Relaxed structures from a DFT study of interstitial Li at the extrinsic stacking fault on (111) in Ge (Fd-3m)

They can include metastable forms, forms that only their symmetry keeps from distorting, and reference structures, such as a clean host or a free molecule. Many lattices were held, and may come from another functional. Learned potentials proposed many of the starting structures, and made any amorphous part.

A periodic cell with the fault and a point defect at one site (168 Ge and 1 Li atoms, charge +1), relaxed in r2SCAN:
169
Lattice="12.0491 -6.9566 0 0 13.9131 0 0 0 22.9983" pbc="T T T"
Ge 12.048 -6.957 2.428
Ge 6.019 -3.476 2.428
Ge 10.04 -3.476 2.431
Ge 4.017 -0.002 2.431
Ge 8.032 0 2.429
Ge 2.006 3.48 2.431
Ge 6.027 3.48 2.43
Ge 10.037 3.478 2.432
Ge -0.001 6.953 2.429
Ge 4.015 6.957 2.43
Ge 8.029 6.955 2.431
Ge 2.009 10.435 2.432
Ge 8.03 -4.636 3.237
Ge 2.005 -1.157 3.244
Ge 6.026 -1.158 3.248
Ge 10.04 -1.158 3.248
Ge -0.001 2.317 3.244
Ge 4.017 2.32 3.238
Ge 8.032 2.318 3.249
Ge 2.009 5.798 3.249
Ge 6.022 5.798 3.249
Ge 10.042 5.799 3.244
Ge -0.001 9.274 3.238
Ge 4.016 9.275 3.248
Ge 12.045 -4.627 5.705
Ge 6.02 -1.157 5.705
Ge 10.039 -1.163 5.705
Ge 4.051 2.339 5.695
Ge 8.033 2.319 5.706
Ge 12.047 2.272 5.694
Ge 2.008 5.794 5.706
Ge 6.024 5.798 5.706
Ge 10.028 5.792 5.706
Ge 4.011 9.276 5.706
Ge 7.988 9.299 5.693
Ge 2.015 12.747 5.706
Ge 9.99 -5.768 6.514
Ge 4.021 -2.322 6.539
Ge 8.029 -2.307 6.539
Ge 2.05 1.185 6.516
Ge 6.033 1.156 6.539
Ge 10.031 1.151 6.539
Ge -0.001 4.645 6.539
Ge 4.018 4.647 6.539
Ge 8.025 4.634 6.54
Ge 12.048 4.583 6.515
Ge 2.016 8.108 6.539
Ge 6.011 8.112 6.539
Li 12.024 6.952 7.764
Ge 9.991 -5.769 9.043
Ge 4.021 -2.322 9.016
Ge 8.03 -2.307 9.017
Ge 2.049 1.183 9.041
Ge 6.034 1.156 9.017
Ge 10.032 1.152 9.017
Ge 0 4.644 9.016
Ge 4.018 4.646 9.017
Ge 8.026 4.634 9.017
Ge 2.016 8.108 9.017
Ge 6.012 8.111 9.017
Ge -0.001 11.541 9.042
Ge 6.02 -1.158 9.849
Ge 10.04 -1.163 9.849
Ge 8.034 2.318 9.849
Ge 2.008 5.793 9.849
Ge 6.024 5.798 9.849
Ge 10.029 5.792 9.85
Ge 4.011 9.276 9.849
Ge 12.046 -4.627 9.851
Ge 4.051 2.338 9.86
Ge 12.048 2.273 9.861
Ge 7.989 9.299 9.862
Ge 2.015 12.747 9.851
Ge 8.032 -4.636 12.314
Ge 2.007 -1.158 12.307
Ge 6.027 -1.159 12.301
Ge 10.042 -1.158 12.302
Ge 0.001 2.316 12.307
Ge 4.018 2.32 12.312
Ge 8.033 2.318 12.302
Ge 2.01 5.798 12.302
Ge 6.024 5.797 12.302
Ge 10.044 5.799 12.307
Ge 0.001 9.274 12.313
Ge 4.018 9.275 12.302
Ge 6.021 -3.476 13.125
Ge 10.042 -3.476 13.122
Ge 0 -0.001 13.127
Ge 4.019 -0.002 13.122
Ge 8.034 0 13.123
Ge 2.008 3.48 13.122
Ge 6.027 3.48 13.125
Ge 10.039 3.477 13.122
Ge 0.001 6.952 13.126
Ge 4.017 6.957 13.123
Ge 8.031 6.955 13.123
Ge 2.011 10.434 13.123
Ge 6.025 -3.477 15.604
Ge 10.043 -3.478 15.603
Ge 0.001 0 15.607
Ge 4.017 0 15.603
Ge 8.034 0 15.602
Ge 2.009 3.478 15.603
Ge 6.026 3.479 15.604
Ge 10.042 3.479 15.603
Ge 0.001 6.956 15.604
Ge 4.018 6.957 15.603
Ge 8.034 6.956 15.603
Ge 2.009 10.435 15.603
Ge 8.034 -4.637 16.421
Ge 2.011 -1.159 16.423
Ge 6.027 -1.158 16.422
Ge 10.043 -1.159 16.422
Ge 0.002 2.32 16.423
Ge 4.018 2.319 16.421
Ge 8.035 2.319 16.423
Ge 2.011 5.798 16.423
Ge 6.026 5.798 16.423
Ge 10.042 5.797 16.424
Ge 0.002 9.276 16.421
Ge 4.018 9.276 16.423
Ge 8.033 -4.637 18.879
Ge 2.009 -1.159 18.881
Ge 6.025 -1.158 18.88
Ge 10.041 -1.159 18.88
Ge 0 2.319 18.881
Ge 4.017 2.319 18.879
Ge 8.034 2.319 18.88
Ge 2.009 5.798 18.88
Ge 6.025 5.798 18.88
Ge 10.041 5.797 18.881
Ge 0.001 9.276 18.879
Ge 4.017 9.276 18.88
Ge 10.042 -5.796 19.695
Ge 4.018 -2.318 19.695
Ge 8.034 -2.318 19.695
Ge 2.009 1.16 19.695
Ge 6.025 1.16 19.695
Ge 10.042 1.16 19.695
Ge 0.001 4.639 19.695
Ge 4.017 4.638 19.695
Ge 8.034 4.638 19.695
Ge 2.009 8.117 19.695
Ge 6.026 8.117 19.695
Ge 0.001 11.595 19.696
Ge 10.04 -5.796 22.154
Ge 4.015 -2.318 22.153
Ge 8.032 -2.318 22.154
Ge 2.008 1.16 22.154
Ge 6.024 1.16 22.154
Ge 10.041 1.16 22.154
Ge 0 4.638 22.153
Ge 4.016 4.638 22.154
Ge 8.032 4.638 22.154
Ge 2.007 8.117 22.154
Ge 6.024 8.116 22.154
Ge -0.001 11.594 22.154
Ge 6.024 -3.477 22.969
Ge 10.041 -3.477 22.97
Ge 0 0.001 22.967
Ge 4.016 0.001 22.97
Ge 8.033 0.001 22.969
Ge 2.008 3.479 22.97
Ge 6.025 3.479 22.97
Ge 10.04 3.48 22.971
Ge 0 6.956 22.97
Ge 4.016 6.958 22.97
Ge 8.033 6.957 22.97
Ge 2.008 10.436 22.971

A periodic cell with the fault and a point defect at one site (168 Ge and 1 Li atoms, charge +1), relaxed in r2SCAN:
169
Lattice="12.0491 -6.9566 0 0 13.9131 0 0 0 22.9983" pbc="T T T"
Ge 12.047 -6.951 2.432
Ge 6.027 -3.471 2.432
Ge 10.037 -3.469 2.428
Ge 4.016 0.007 2.427
Ge 8.034 0.005 2.431
Ge 2.009 3.488 2.431
Ge 6.024 3.489 2.432
Ge 10.044 3.487 2.428
Ge -0.001 6.964 2.431
Ge 4.016 6.96 2.428
Ge 8.033 6.963 2.43
Ge 2.005 10.441 2.431
Ge 8.034 -4.632 3.249
Ge 2.011 -1.151 3.244
Ge 6.022 -1.15 3.244
Ge 10.042 -1.152 3.249
Ge -0.001 2.328 3.238
Ge 4.017 2.323 3.244
Ge 8.034 2.327 3.238
Ge 2.008 5.806 3.249
Ge 6.025 5.807 3.249
Ge 10.04 5.804 3.249
Ge -0.001 9.282 3.249
Ge 4.017 9.281 3.238
Ge 8.029 -4.63 5.706
Ge 12.009 -4.609 5.695
Ge 6.033 -1.158 5.706
Ge 10.037 -1.152 5.706
Ge 4.015 2.336 5.705
Ge 8.071 2.348 5.695
Ge 2.007 5.801 5.706
Ge 6.024 5.802 5.706
Ge 10.042 5.805 5.706
Ge 4.015 9.236 5.694
Ge 0.002 9.283 5.706
Ge 1.998 12.755 5.705
Ge 8.038 -2.315 6.54
Ge 12.047 -2.301 6.539
Ge 1.963 1.193 6.515
Ge 6.069 1.193 6.516
Ge 10.051 1.162 6.539
Ge 12.043 4.642 6.54
Ge 4.016 4.652 6.539
Ge 8.034 4.655 6.539
Ge 1.999 8.115 6.539
Ge 6.033 8.116 6.539
Ge 10.03 8.119 6.539
Ge 4.016 11.547 6.515
Li 4.016 0 7.786
Ge 8.038 -2.316 9.016
Ge 12.046 -2.301 9.017
Ge 1.961 1.193 9.042
Ge 6.07 1.193 9.042
Ge 10.051 1.162 9.017
Ge 12.043 4.641 9.016
Ge 4.016 4.652 9.016
Ge 8.034 4.656 9.017
Ge 1.999 8.115 9.017
Ge 6.033 8.115 9.017
Ge 10.029 8.119 9.017
Ge 4.016 11.546 9.043
Ge 8.029 -4.63 9.85
Ge 10.037 -1.152 9.849
Ge 2.007 5.801 9.849
Ge 6.024 5.801 9.849
Ge 10.042 5.805 9.85
Ge 0.001 9.283 9.849
Ge 12.007 -4.608 9.861
Ge 6.033 -1.159 9.85
Ge 4.014 2.337 9.851
Ge 8.071 2.348 9.861
Ge 4.015 9.234 9.862
Ge 1.998 12.754 9.85
Ge 8.034 -4.631 12.302
Ge 12.048 -4.629 12.313
Ge 2.011 -1.15 12.307
Ge 10.042 -1.152 12.302
Ge 6.022 -1.15 12.307
Ge 4.017 2.324 12.307
Ge 8.035 2.328 12.313
Ge 2.008 5.806 12.302
Ge 6.026 5.806 12.302
Ge 10.04 5.805 12.302
Ge 0 9.282 12.302
Ge 4.016 9.281 12.313
Ge 12.047 -6.951 13.122
Ge 6.026 -3.471 13.122
Ge 10.037 -3.469 13.126
Ge 4.016 0.008 13.127
Ge 8.034 0.006 13.122
Ge 2.008 3.488 13.122
Ge 6.024 3.488 13.122
Ge 10.044 3.487 13.126
Ge -0.001 6.964 13.123
Ge 4.016 6.96 13.126
Ge 8.032 6.964 13.124
Ge 2.005 10.441 13.123
Ge 6.024 -3.471 15.603
Ge 10.04 -3.471 15.605
Ge 0 0.006 15.603
Ge 4.016 0.007 15.606
Ge 8.032 0.006 15.603
Ge 2.008 3.485 15.603
Ge 6.024 3.485 15.603
Ge 10.041 3.485 15.605
Ge -0.001 6.963 15.603
Ge 4.016 6.962 15.605
Ge 8.032 6.963 15.603
Ge 2.007 10.442 15.603
Ge 8.033 -4.631 16.423
Ge 2.008 -1.152 16.423
Ge 6.025 -1.152 16.423
Ge 10.041 -1.152 16.423
Ge 0 2.326 16.422
Ge 4.017 2.327 16.423
Ge 8.033 2.326 16.422
Ge 2.008 5.804 16.423
Ge 6.025 5.804 16.423
Ge 10.041 5.805 16.423
Ge 0 9.282 16.423
Ge 4.017 9.283 16.422
Ge 8.032 -4.631 18.881
Ge 2.008 -1.152 18.881
Ge 6.024 -1.152 18.88
Ge 10.04 -1.152 18.88
Ge -0.001 2.326 18.88
Ge 4.016 2.326 18.881
Ge 8.032 2.326 18.88
Ge 2.007 5.804 18.88
Ge 6.024 5.804 18.88
Ge 10.04 5.804 18.881
Ge -0.001 9.282 18.88
Ge 4.016 9.282 18.879
Ge 10.041 -5.79 19.695
Ge 4.016 -2.312 19.695
Ge 8.032 -2.311 19.695
Ge 2.008 1.167 19.695
Ge 6.025 1.167 19.695
Ge 10.041 1.167 19.695
Ge 0 4.645 19.696
Ge 4.016 4.645 19.695
Ge 8.032 4.645 19.695
Ge 2.008 8.123 19.695
Ge 6.024 8.124 19.695
Ge 0 11.602 19.695
Ge 10.04 -5.791 22.154
Ge 4.016 -2.313 22.153
Ge 8.032 -2.313 22.153
Ge 2.007 1.166 22.153
Ge 6.025 1.166 22.154
Ge 10.04 1.165 22.154
Ge 0 4.644 22.154
Ge 4.016 4.644 22.153
Ge 8.032 4.644 22.154
Ge 2.008 8.122 22.154
Ge 6.024 8.123 22.154
Ge 0 11.601 22.153
Ge 6.025 -3.471 22.971
Ge 10.041 -3.472 22.969
Ge 0.001 0.006 22.971
Ge 4.016 0.006 22.966
Ge 8.032 0.006 22.97
Ge 2.009 3.485 22.97
Ge 6.024 3.485 22.971
Ge 10.041 3.485 22.969
Ge 0 6.964 22.971
Ge 4.016 6.962 22.969
Ge 8.033 6.963 22.97
Ge 2.008 10.442 22.97

A periodic cell with the fault and a point defect at one site (168 Ge and 1 Li atoms, charge +1), relaxed in r2SCAN:
169
Lattice="12.0491 -6.9566 0 0 13.9131 0 0 0 22.9983" pbc="T T T"
Ge 6.022 -3.477 2.438
Ge 10.029 -3.473 2.436
Ge -0.001 0 2.353
Ge 4.026 0.008 2.436
Ge 8.032 0 2.436
Ge 2.02 3.483 2.435
Ge 6.026 3.48 2.438
Ge 10.042 3.465 2.436
Ge 0 6.954 2.438
Ge 4.016 6.957 2.436
Ge 8.021 6.965 2.436
Ge 2.006 10.422 2.436
Ge 2.026 -1.169 3.246
Ge 0 2.34 3.246
Ge 10.022 5.787 3.246
Ge 8.028 -4.634 3.26
Ge 6.027 -1.16 3.259
Ge 10.041 -1.156 3.259
Ge 4.021 2.322 3.26
Ge 8.03 2.317 3.26
Ge 2.008 5.801 3.259
Ge 6.021 5.796 3.259
Ge 0 9.271 3.26
Ge 4.019 9.274 3.259
Li 12.036 6.951 4.889
Ge 8.022 -4.633 5.716
Ge 12.047 -4.561 5.747
Ge 6.037 -1.155 5.717
Ge 10.027 -1.15 5.717
Ge 4.024 2.324 5.716
Ge 8.029 2.303 5.717
Ge 12.048 2.308 5.716
Ge 2.018 5.806 5.716
Ge 6.008 5.803 5.716
Ge 9.969 5.756 5.749
Ge 4.017 9.26 5.716
Ge 2.073 12.715 5.747
Ge 10.023 -5.788 6.562
Ge 4.069 -2.35 6.573
Ge 8.035 -2.319 6.555
Ge 12.048 -2.257 6.573
Ge 2.023 1.169 6.561
Ge 6.021 1.156 6.554
Ge 10.039 1.162 6.555
Ge 4.012 4.638 6.554
Ge 7.975 4.605 6.574
Ge 12.047 4.619 6.562
Ge 2.009 8.119 6.554
Ge 6.026 8.114 6.555
Ge 10.04 -5.797 9.042
Ge 4.02 -2.321 9.05
Ge 8.033 -2.318 9.033
Ge 2.008 1.16 9.042
Ge 6.023 1.159 9.033
Ge 10.04 1.161 9.034
Ge -0.001 4.643 9.05
Ge 4.015 4.638 9.033
Ge 2.008 8.117 9.033
Ge 6.024 8.115 9.033
Ge -0.001 11.594 9.042
Ge 8.027 4.635 9.051
Ge 8.029 -4.636 9.855
Ge 12.048 -4.637 9.856
Ge 2.008 -1.16 9.856
Ge 6.028 -1.158 9.858
Ge 10.036 -1.156 9.858
Ge 4.017 2.32 9.854
Ge 8.03 2.314 9.859
Ge 12.048 2.316 9.855
Ge 2.011 5.8 9.858
Ge 6.018 5.799 9.858
Ge 10.038 5.797 9.856
Ge 4.016 9.27 9.858
Ge 8.034 -4.636 12.309
Ge 2.01 -1.159 12.31
Ge 6.027 -1.158 12.311
Ge 10.04 -1.157 12.311
Ge 0 2.321 12.31
Ge 4.016 2.32 12.308
Ge 8.033 2.319 12.311
Ge 2.01 5.8 12.311
Ge 6.023 5.799 12.311
Ge 10.04 5.798 12.31
Ge 0.001 9.277 12.309
Ge 4.018 9.275 12.311
Ge 6.024 -3.478 13.127
Ge 10.04 -3.477 13.127
Ge 0 0.001 13.127
Ge 4.017 0.001 13.127
Ge 8.032 0.001 13.132
Ge 2.008 3.48 13.127
Ge 6.024 3.479 13.127
Ge 10.04 3.478 13.127
Ge 0 6.957 13.127
Ge 4.016 6.957 13.132
Ge 8.031 6.958 13.127
Ge 2.008 10.435 13.127
Ge 6.024 -3.477 15.606
Ge 10.041 -3.477 15.607
Ge 0 0.001 15.606
Ge 4.017 0.001 15.606
Ge 8.033 0.001 15.61
Ge 2.008 3.479 15.606
Ge 6.025 3.479 15.606
Ge 10.041 3.478 15.607
Ge 0 6.957 15.606
Ge 4.016 6.957 15.609
Ge 8.032 6.957 15.607
Ge 2.008 10.435 15.607
Ge 8.033 -4.636 16.424
Ge 2.009 -1.159 16.424
Ge 6.025 -1.159 16.427
Ge 10.042 -1.158 16.427
Ge 0.001 2.32 16.424
Ge 4.018 2.32 16.424
Ge 8.033 2.32 16.427
Ge 2.009 5.798 16.426
Ge 6.025 5.798 16.426
Ge 10.041 5.798 16.424
Ge 0.001 9.276 16.424
Ge 4.017 9.277 16.427
Ge 8.03 -4.636 18.88
Ge 2.01 -1.16 18.881
Ge 6.025 -1.159 18.884
Ge 10.041 -1.159 18.884
Ge 0 2.321 18.881
Ge 4.019 2.321 18.88
Ge 8.033 2.319 18.884
Ge 2.009 5.798 18.884
Ge 6.025 5.798 18.884
Ge 10.039 5.797 18.881
Ge 0 9.273 18.88
Ge 4.016 9.276 18.884
Ge 10.039 -5.795 19.69
Ge 4.018 -2.318 19.699
Ge 8.033 -2.318 19.699
Ge 2.011 1.162 19.69
Ge 6.025 1.16 19.699
Ge 10.041 1.16 19.699
Ge 0.001 4.639 19.699
Ge 4.017 4.639 19.699
Ge 8.033 4.638 19.699
Ge 2.009 8.117 19.699
Ge 6.025 8.117 19.699
Ge 0.001 11.592 19.69
Ge 10.025 -5.788 22.148
Ge 2.023 1.169 22.148
Ge 0 11.577 22.148
Ge 4.018 -2.32 22.157
Ge 8.031 -2.317 22.158
Ge 6.026 1.161 22.158
Ge 10.041 1.158 22.158
Ge 0 4.641 22.157
Ge 4.018 4.639 22.157
Ge 8.031 4.637 22.157
Ge 2.008 8.114 22.158
Ge 6.023 8.117 22.158
Ge 0 0 22.905
Ge 6.026 -3.478 22.978
Ge 10.042 -3.473 22.975
Ge 4.02 -0.002 22.975
Ge 8.033 0.001 22.976
Ge 2.008 3.483 22.975
Ge 6.024 3.479 22.978
Ge 10.037 3.477 22.975
Ge 0 6.958 22.978
Ge 4.017 6.957 22.976
Ge 8.029 6.955 22.975
Ge 2.013 10.433 22.975

A periodic cell with the fault and a point defect at one site (168 Ge and 1 Li atoms, charge +1), relaxed in r2SCAN:
169
Lattice="12.0491 -6.9566 0 0 13.9131 0 0 0 22.9983" pbc="T T T"
Ge 6.031 -3.475 2.437
Ge 10.045 -3.474 2.436
Ge 0.005 0.003 2.439
Ge 4.022 0.004 2.436
Ge 8.038 0.003 2.432
Ge 2.014 3.482 2.436
Ge 6.029 3.481 2.438
Ge 10.046 3.48 2.436
Ge 0.005 6.961 2.438
Ge 4.021 6.96 2.432
Ge 8.037 6.96 2.436
Ge 2.014 10.438 2.436
Ge 6.032 -1.155 3.249
Ge 10.046 -1.154 3.249
Ge 8.038 2.321 3.249
Ge 2.015 5.802 3.25
Ge 6.028 5.801 3.249
Ge 10.045 5.8 3.25
Ge 4.023 9.278 3.249
Ge 8.039 -4.635 3.252
Ge 2.015 -1.156 3.251
Ge 0.005 2.324 3.25
Ge 4.021 2.322 3.252
Ge 0.006 9.281 3.253
Ge 8.036 -4.633 5.71
Ge 2.015 -1.156 5.709
Ge 6.034 -1.154 5.707
Ge 10.042 -1.153 5.706
Ge 0.005 2.324 5.709
Ge 4.024 2.324 5.71
Ge 8.038 2.317 5.707
Ge 2.017 5.804 5.707
Ge 6.025 5.803 5.706
Ge 10.045 5.8 5.709
Ge 0.005 9.277 5.711
Ge 4.022 9.274 5.706
Ge 10.047 -5.794 6.524
Ge 4.027 -2.318 6.516
Ge 8.04 -2.315 6.532
Ge 2.014 1.164 6.524
Ge 6.03 1.163 6.532
Ge 10.047 1.164 6.533
Ge 0.006 4.647 6.516
Ge 4.021 4.642 6.533
Ge 8.034 4.639 6.515
Ge 2.015 8.121 6.532
Ge 6.031 8.119 6.532
Ge 0.006 11.599 6.524
Ge 10.029 -5.784 9.004
Ge 4.076 -2.347 8.992
Ge 8.042 -2.316 9.011
Ge 2.03 1.173 9.004
Ge 6.028 1.159 9.011
Ge 10.045 1.166 9.012
Ge 4.017 4.641 9.011
Ge 7.982 4.609 8.992
Ge 0.005 4.705 8.992
Ge 2.015 8.123 9.011
Ge 6.032 8.116 9.011
Ge 0.005 11.579 9.004
Ge 8.028 -4.63 9.849
Ge 2.081 -1.196 9.816
Ge 6.044 -1.152 9.848
Ge 10.034 -1.147 9.848
Ge 4.03 2.327 9.849
Ge 8.034 2.306 9.848
Ge 0.004 2.401 9.816
Ge 2.024 5.811 9.848
Ge 6.014 5.805 9.848
Ge 9.976 5.76 9.816
Ge 0.004 9.268 9.85
Ge 4.024 9.264 9.849
Li 0.001 0.001 10.669
Ge 8.034 -4.632 12.3
Ge 2.032 -1.166 12.312
Ge 6.034 -1.158 12.301
Ge 10.048 -1.152 12.301
Ge 0.006 2.344 12.312
Ge 4.026 2.325 12.3
Ge 8.035 2.321 12.301
Ge 2.013 5.805 12.301
Ge 6.027 5.799 12.301
Ge 10.029 5.791 12.313
Ge 0.006 9.275 12.301
Ge 4.026 9.278 12.301
Ge 6.028 -3.474 13.127
Ge 10.035 -3.47 13.127
Ge 4.032 0.01 13.127
Ge 8.038 0.003 13.126
Ge 2.024 3.488 13.127
Ge 6.031 3.482 13.127
Ge 10.047 3.469 13.127
Ge 0.005 6.958 13.128
Ge 4.021 6.96 13.126
Ge 8.027 6.967 13.127
Ge 2.012 10.426 13.127
Ge 0.006 0.004 13.209
Ge 6.028 -3.475 15.606
Ge 10.041 -3.473 15.607
Ge 4.024 0.005 15.607
Ge 8.037 0.003 15.606
Ge 2.016 3.484 15.607
Ge 6.029 3.481 15.606
Ge 10.045 3.477 15.607
Ge 0.004 6.959 15.607
Ge 4.02 6.959 15.606
Ge 8.032 6.961 15.607
Ge 2.012 10.434 15.607
Ge 0.004 0.003 15.676
Ge 8.035 -4.634 16.429
Ge 2.029 -1.164 16.437
Ge 6.031 -1.157 16.428
Ge 10.045 -1.154 16.428
Ge 0.005 2.34 16.437
Ge 4.022 2.323 16.428
Ge 8.036 2.321 16.428
Ge 2.013 5.803 16.428
Ge 6.027 5.8 16.428
Ge 10.03 5.792 16.436
Ge 0.005 9.277 16.429
Ge 4.022 9.278 16.427
Ge 8.036 -4.634 18.886
Ge 2.015 -1.158 18.894
Ge 6.029 -1.156 18.886
Ge 10.045 -1.156 18.885
Ge 0.004 2.325 18.894
Ge 4.021 2.322 18.886
Ge 8.038 2.321 18.886
Ge 2.013 5.8 18.886
Ge 6.029 5.8 18.885
Ge 10.043 5.798 18.893
Ge 0.005 9.278 18.887
Ge 4.021 9.278 18.885
Ge 10.044 -5.793 19.702
Ge 4.024 -2.317 19.704
Ge 8.038 -2.315 19.701
Ge 2.014 1.164 19.703
Ge 6.03 1.163 19.701
Ge 10.046 1.163 19.701
Ge 0.005 4.645 19.704
Ge 4.021 4.641 19.701
Ge 8.035 4.639 19.704
Ge 2.014 8.119 19.701
Ge 6.029 8.119 19.701
Ge 0.005 11.596 19.703
Ge 10.045 -5.794 22.161
Ge 4.022 -2.316 22.162
Ge 8.037 -2.316 22.159
Ge 2.012 1.163 22.161
Ge 6.029 1.163 22.159
Ge 10.046 1.162 22.159
Ge 0.004 4.642 22.162
Ge 4.021 4.64 22.159
Ge 8.036 4.64 22.162
Ge 2.013 8.119 22.159
Ge 6.029 8.119 22.159
Ge 0.004 11.597 22.162
Ge 6.031 -3.475 22.977
Ge 10.046 -3.475 22.975
Ge 0.005 0.003 22.978
Ge 4.021 0.003 22.976
Ge 8.038 0.003 22.973
Ge 2.013 3.482 22.976
Ge 6.028 3.481 22.978
Ge 10.045 3.481 22.976
Ge 0.006 6.962 22.978
Ge 4.022 6.96 22.973
Ge 8.037 6.959 22.975
Ge 2.013 10.438 22.976
